Relaxed structures: P-3m1 Ge2As2Te5(0001) on R-3m TlErS2(0001)

2 cells of Ge2As2Te5(0001) on 2 of TlErS2(0001), with [11-20] along [11-20]; the film is strained by −4.0% and −4.0% in the plane and +4.2% along its normal. The learned potential PET-MAD placed the film on the substrate, for up to three pairs of terminations. DFT then relaxed up to 6 Å on each side of the interface, with the rest of the substrate held and the rest of the film rigid, and the same atoms of each slab alone.

The interface (8 As, 6 Er, 8 Ge, 12 S, 20 Te and 6 Tl atoms), relaxed in r2SCAN+rVV10:
60
Lattice="-1.9727 3.4168 0 -5.9181 -3.4168 0 0 0 71.68" pbc="T T F"
Tl -4.038 -0.051 7.554
S -2.01 -1.156 9.416
S -5.894 -1.118 9.482
Er -1.96 1.149 10.922
Er -3.962 -2.284 10.999
S -3.915 0.024 12.489
S -0.033 -0.014 12.468
Tl -5.918 -1.139 14.72
Tl -1.973 -1.139 14.72
S -3.945 -2.278 16.976
S -1.973 1.139 16.976
Er -3.945 0 18.455
Er 0 0 18.455
S -5.918 -1.139 19.933
S -1.973 -1.139 19.933
Tl -3.945 -2.278 22.189
Tl -1.973 1.139 22.189
S -3.976 -0.012 24.439
S -5.904 -3.402 24.453
Er -1.968 -1.13 25.909
Er -5.942 -1.145 25.95
S -3.932 -2.262 27.426
S -1.996 1.132 27.378
Tl -3.879 0.051 29.275
Te -3.941 -2.24 32.23
Te -1.938 1.197 32.235
As -3.892 0.067 33.824
As -5.876 -3.356 33.868
Te -1.964 -1.097 35.744
Te -5.912 -1.098 35.758
Ge -3.947 -2.242 37.544
Ge -1.975 1.175 37.544
Te -5.911 -3.377 39.386
Te -3.938 0.04 39.386
Ge -5.919 -1.105 41.224
Ge -1.974 -1.105 41.224
Te -3.941 -2.237 42.992
Te -1.968 1.18 42.992
As -5.921 -3.383 44.922
As -3.948 0.034 44.922
Te -5.912 -1.098 46.537
Te -1.967 -1.098 46.537
Te -3.942 -2.243 49.826
Te -1.97 1.174 49.826
As -5.923 -3.381 51.443
As -3.951 0.036 51.443
Te -5.914 -1.1 53.381
Te -1.968 -1.1 53.381
Ge -3.947 -2.242 55.144
Ge -1.975 1.175 55.144
Te -5.911 -3.377 56.985
Te -3.938 0.04 56.985
Ge -5.919 -1.105 58.823
Ge -1.974 -1.105 58.823
Te -3.938 -2.236 60.59
Te -1.966 1.181 60.59
As -5.921 -3.381 62.478
As -3.949 0.035 62.478
Te -5.913 -1.098 64.119
Te -1.968 -1.098 64.119

The strained slab of P-3m1 Ge2As2Te5(0001) alone (8 As, 8 Ge and 20 Te atoms), relaxed in r2SCAN+rVV10:
36
Lattice="-1.9727 3.4168 0 -5.9181 -3.4168 0 0 0 46.08" pbc="T T F"
Te -3.922 -2.221 7.102
Te -1.949 1.196 7.103
As -5.865 -3.344 8.708
As -3.892 0.073 8.708
Te -5.902 -1.087 10.616
Te -1.957 -1.087 10.616
Ge -3.939 -2.231 12.401
Ge -1.966 1.186 12.401
Te -5.902 -3.366 14.243
Te -3.93 0.051 14.243
Ge -5.911 -1.094 16.081
Ge -1.966 -1.094 16.081
Te -3.932 -2.226 17.849
Te -1.96 1.191 17.849
As -5.912 -3.372 19.779
As -3.94 0.044 19.779
Te -5.904 -1.087 21.395
Te -1.958 -1.087 21.395
Te -3.934 -2.232 24.683
Te -1.961 1.185 24.683
As -5.915 -3.37 26.301
As -3.942 0.047 26.301
Te -5.905 -1.09 28.238
Te -1.96 -1.09 28.238
Ge -3.939 -2.231 30.001
Ge -1.966 1.186 30.001
Te -5.902 -3.366 31.843
Te -3.93 0.051 31.843
Ge -5.911 -1.094 33.68
Ge -1.966 -1.094 33.68
Te -3.93 -2.225 35.448
Te -1.957 1.192 35.448
As -5.913 -3.37 37.335
As -3.94 0.046 37.335
Te -5.905 -1.087 38.976
Te -1.959 -1.087 38.976
